Relaxed surfaces of NaHoO2 (C2/c)

Miller indices refer to the conventional cell with roughly a = 6.6 Å, b = 13.1 Å, c = 5.9 Å, beta = 123.0°. A slab's termination, or an adsorbate's site, needn't be the most stable one. Unless it was free, the lattice is the bulk crystal's, which may come from another functional.

A (001) slab (12 Ho, 12 Na and 24 O atoms), relaxed in r2SCAN+rVV10:
48
Lattice="6.577 0 0 -3.2885 6.5434 0 0 0 27.9644" pbc="T T F"
O 1.097 0.83 7.728
Na -0.76 2.343 7.782
O 4.149 4.094 7.788
Na 2.528 5.837 7.839
Ho 2.525 2.539 7.899
Ho -0.865 5.651 7.92
O 0.855 4.08 8.048
O 3.997 0.831 8.052
O 2.472 2.47 10.069
O -0.685 5.711 10.078
Na 0.815 0.737 10.266
Ho 4.137 0.883 10.284
Ho 0.81 4.012 10.29
Na 4.096 4.179 10.283
O -0.827 2.458 10.508
O 2.298 5.715 10.506
O 4.203 0.831 12.554
O 0.774 4.082 12.565
Na 2.414 2.357 12.764
Ho -0.875 2.529 12.757
Ho 2.412 5.665 12.753
Na -0.877 5.817 12.757
O 4.05 4.082 12.938
O 0.618 0.829 12.95
O -0.914 2.461 15.026
O 2.517 5.714 15.014
Na 4.013 0.727 15.208
Ho 0.723 0.879 15.211
Ho 4.01 4.014 15.207
Na 0.722 4.186 15.2
O 2.361 2.461 15.399
O -1.067 5.712 15.41
O 0.838 0.828 17.459
O 3.963 4.086 17.457
Na -0.96 2.364 17.681
Ho 2.325 2.531 17.674
Ho -1.001 5.661 17.68
Na 2.321 5.806 17.698
O 3.821 0.832 17.886
O 0.664 4.074 17.895
O 2.28 2.463 19.916
O -0.862 5.712 19.912
Ho 4 0.893 20.044
Na 0.608 0.707 20.126
Ho 0.611 4.005 20.066
O -1.013 2.45 20.176
Na 3.896 4.201 20.183
O 2.039 5.713 20.237

A (24-1) slab (20 Ho, 20 Na and 40 O atoms), relaxed in r2SCAN+rVV10:
80
Lattice="9.7986 0 0 4.7968 9.2769 0 0 0 24.8379" pbc="T T F"
Na 5.811 9.257 7.633
O 3.805 0.042 7.745
O 5.831 2.345 7.715
Na 8.629 2.399 7.691
Na 10.824 4.716 7.722
O 8.267 4.806 7.724
Na 13.226 6.939 7.661
O 10.651 7.144 7.742
Ho 3.533 2.285 7.811
Ho 6.073 4.604 7.847
O 8.284 0.032 7.877
Ho 6.103 0.059 7.894
O 1.343 2.33 7.865
O 3.786 4.534 7.879
O 6.19 6.869 7.905
Ho 8.468 7.011 7.912
Ho 10.94 2.291 10.048
O 3.447 2.424 9.96
Na 8.538 4.578 10.041
O 5.858 4.752 9.984
Na 10.931 6.902 10.038
Ho 13.338 9.251 10.043
O 1.001 0.008 10.108
O 6.238 0.027 10.072
Ho 3.564 4.721 10.123
O 3.744 6.97 10.118
O 8.278 6.994 10.084
Ho 5.992 7.055 10.139
Na 3.625 0.082 10.156
O 8.705 2.226 10.22
Na 6.099 2.391 10.153
O 11.134 4.559 10.23
O 8.354 0.102 12.326
Na 3.637 2.262 12.346
O 10.801 2.441 12.348
Na 6.058 4.575 12.344
O 8.699 4.648 12.429
O 3.43 4.654 12.423
Ho 8.479 6.914 12.364
O 6.215 6.954 12.415
O 10.744 6.959 12.409
Ho 10.9 9.245 12.37
Na 1.211 0.068 12.492
O 6.293 2.229 12.512
Ho 8.543 2.363 12.468
Ho 10.965 4.693 12.474
Na 13.386 7.033 12.494
O 8.642 9.167 12.49
O 5.941 0.104 14.618
O 8.309 7.048 14.608
Na 1.223 2.249 14.682
O 3.847 2.323 14.73
Ho 3.653 4.553 14.699
O 5.9 4.638 14.72
Ho 6.081 6.887 14.714
Na 13.345 9.217 14.685
Ho 3.707 0.04 14.79
O 8.408 2.304 14.766
Ho 6.105 2.356 14.795
O 11.166 4.613 14.754
Na 8.513 4.706 14.8
Na 10.905 7.03 14.797
O 3.787 6.855 14.854
O 6.198 9.184 14.878
Ho 8.543 2.272 16.944
Ho 10.975 4.597 16.926
O 3.455 4.738 16.933
Ho 1.315 0.046 17.027
O 3.505 0 16.973
O 6.363 2.298 16.961
Ho 13.37 7.004 16.991
O 5.859 7.073 16.959
O 10.841 2.289 17.093
O 8.792 4.463 17.096
O 11.176 6.802 17.114
Na 8.619 6.892 17.116
Na 10.814 9.209 17.147
O 13.612 9.263 17.123
Na 3.834 2.35 17.205
Na 6.217 4.669 17.177

A (001) slab (20 Ho, 20 Na and 40 O atoms), relaxed in r2SCAN+rVV10 with the first 32 atoms held:
80
Lattice="6.577 0 0 -3.2885 6.5434 0 0 0 37.7618" pbc="T T F"
O -0.912 2.461 15.024
O 2.52 5.715 15.018
Na 4.015 0.731 15.207
Ho 0.727 0.881 15.207
Ho 4.015 4.015 15.207
Na 0.727 4.183 15.207
O 2.366 2.461 15.39
O -1.066 5.715 15.396
O 0.837 0.829 17.467
O 3.982 4.082 17.474
Na -0.956 2.36 17.656
Ho 2.333 2.528 17.656
Ho -0.956 5.663 17.656
Na 2.333 5.813 17.656
O 3.828 0.829 17.845
O 0.683 4.082 17.839
O 2.3 2.461 19.923
O -0.845 5.715 19.917
Na 0.65 0.731 20.106
Ho 3.939 0.881 20.106
Ho 0.65 4.015 20.106
Na 3.939 4.183 20.106
O -0.999 2.461 20.288
O 2.146 5.715 20.294
O 4.049 0.829 22.366
O 0.617 4.082 22.372
Na 2.256 2.36 22.555
Ho -1.032 2.528 22.555
Ho 2.256 5.663 22.555
Na -1.032 5.813 22.555
O 0.463 0.829 22.744
O 3.895 4.082 22.738
O 1.098 0.83 7.724
Na -0.76 2.343 7.78
O 4.149 4.093 7.786
Na 2.528 5.837 7.838
Ho 2.525 2.538 7.897
Ho -0.865 5.65 7.918
O 0.856 4.08 8.046
O 3.999 0.831 8.05
O 2.473 2.469 10.067
O -0.684 5.711 10.075
Na 0.816 0.737 10.269
Ho 4.138 0.882 10.282
Ho 0.811 4.013 10.288
Na 4.097 4.179 10.283
O -0.827 2.458 10.505
O 2.3 5.715 10.506
O 4.204 0.832 12.552
O 0.776 4.082 12.563
Na 2.415 2.358 12.766
Ho -0.874 2.53 12.756
Ho 2.411 5.664 12.755
Na -0.875 5.817 12.763
O 4.05 4.083 12.941
O 0.619 0.83 12.95
O -1.067 2.461 24.821
O 2.364 5.714 24.811
Na 3.858 0.727 24.999
Ho 0.572 0.879 25.007
Ho 3.857 4.014 25.006
Na 0.568 4.185 24.996
O 2.207 2.461 25.199
O -1.221 5.712 25.21
O 0.683 0.828 27.256
O 3.81 4.085 27.256
Na -1.114 2.364 27.479
Ho 2.172 2.531 27.474
Ho -1.155 5.661 27.48
Na 2.167 5.807 27.493
O 3.667 0.832 27.687
O 0.51 4.074 27.695
O 2.127 2.463 29.716
O -1.016 5.712 29.711
Ho 3.848 0.893 29.844
Na 0.455 0.707 29.924
Ho 0.458 4.005 29.865
O -1.166 2.45 29.976
Na 3.742 4.201 29.981
O 1.885 5.713 30.037

A (24-1) slab (32 Ho, 32 Na and 64 O atoms), relaxed in r2SCAN+rVV10 with the first 44 atoms held:
128
Lattice="9.7986 0 0 4.7968 9.2769 0 0 0 31.7955" pbc="T T F"
Na 1.212 0.067 12.481
O 6.277 2.229 12.529
Ho 8.535 2.369 12.463
Ho 10.959 4.697 12.472
Na 13.383 7.03 12.485
O 8.65 9.172 12.514
O 5.946 0.105 14.643
O 8.319 7.048 14.628
Na 1.212 2.247 14.672
O 3.844 2.317 14.745
O 8.378 2.321 14.742
Ho 3.636 4.58 14.686
O 5.903 4.629 14.731
O 11.168 4.625 14.734
Ho 6.06 6.908 14.694
Na 13.383 9.21 14.676
Ho 3.687 0.039 14.783
Ho 6.111 2.366 14.791
Na 8.535 4.699 14.805
O 3.801 6.841 14.833
Na 10.959 7.014 14.8
O 6.225 9.176 14.849
O 3.471 4.717 16.947
Ho 8.587 2.25 17.005
Ho 11.011 4.577 17.013
Na 8.535 6.879 16.995
O 5.895 7.051 16.962
Na 10.959 9.193 16.991
Ho 1.263 0.035 17.11
O 6.32 2.295 17.054
O 10.854 2.298 17.05
Na 3.687 2.368 17.124
Na 6.111 4.683 17.119
Ho 3.636 6.985 17.102
O 8.327 9.267 17.061
O 13.592 9.263 17.065
O 8.752 4.51 17.152
O 11.176 6.845 17.168
Ho 6.163 2.246 19.332
O 8.421 2.386 19.266
Na 3.687 4.548 19.315
O 10.845 4.721 19.282
Na 6.111 6.863 19.31
Ho 8.535 9.196 19.324
Na 5.809 9.258 7.634
O 3.805 0.043 7.748
O 5.83 2.345 7.716
Na 8.625 2.399 7.691
Na 10.823 4.717 7.72
O 8.267 4.808 7.724
Na 13.222 6.94 7.661
O 10.651 7.147 7.743
Ho 3.53 2.285 7.81
Ho 6.073 4.604 7.846
O 8.281 0.032 7.878
Ho 6.101 0.062 7.899
O 1.342 2.33 7.862
O 3.787 4.534 7.876
O 6.191 6.871 7.906
Ho 8.469 7.013 7.915
Ho 10.935 2.295 10.045
O 3.444 2.423 9.961
Na 8.537 4.581 10.038
O 5.858 4.752 9.983
Na 10.929 6.904 10.04
Ho 13.337 9.253 10.043
O 1 0.009 10.107
O 6.235 0.029 10.082
Ho 3.561 4.721 10.12
O 3.745 6.971 10.117
O 8.281 7 10.09
Ho 5.992 7.054 10.137
Na 3.628 0.085 10.164
O 8.699 2.228 10.21
Na 6.092 2.392 10.156
O 11.133 4.562 10.22
O 8.351 0.105 12.323
O 10.792 2.444 12.34
Na 6.053 4.578 12.345
Na 3.634 2.267 12.351
O 3.432 4.649 12.414
O 8.694 4.655 12.423
Ho 8.482 6.912 12.371
O 6.223 6.95 12.408
O 10.746 6.965 12.409
Ho 10.907 9.243 12.381
Na 1.266 2.348 19.444
Ho 8.588 4.65 19.414
O 8.749 6.927 19.386
O 13.271 6.942 19.387
Ho 11.013 6.98 19.425
O 6.264 9.243 19.382
O 10.801 9.237 19.372
Na 8.645 0.037 19.45
O 3.906 2.172 19.455
O 6.347 4.51 19.473
O 3.565 0.053 21.575
Na 8.606 2.223 21.64
O 5.999 2.387 21.585
Na 11.07 4.53 21.632
O 3.9 4.606 21.688
O 8.463 4.586 21.714
Ho 3.704 6.838 21.658
O 5.951 6.921 21.679
O 11.214 6.892 21.705
Ho 6.135 9.171 21.675
Na 6.161 0.034 21.758
O 1.455 2.192 21.835
Ho 3.763 2.32 21.751
Ho 6.157 4.64 21.752
Na 8.565 6.988 21.756
O 13.636 9.14 21.812
Ho 8.625 0.011 23.95
O 1.113 0.081 23.92
O 3.557 2.286 23.933
O 6.417 4.583 23.918
Ho 8.597 4.553 23.896
Ho 11.026 6.879 23.881
O 13.303 7.022 23.89
Ho 1.369 2.33 23.985
O 10.893 4.572 24.047
Na 6.073 2.216 24.105
O 8.867 2.27 24.079
O 8.844 6.745 24.052
Na 6.272 6.953 24.135
O 11.228 9.084 24.072
Na 8.672 9.175 24.075
Na 3.887 4.634 24.162
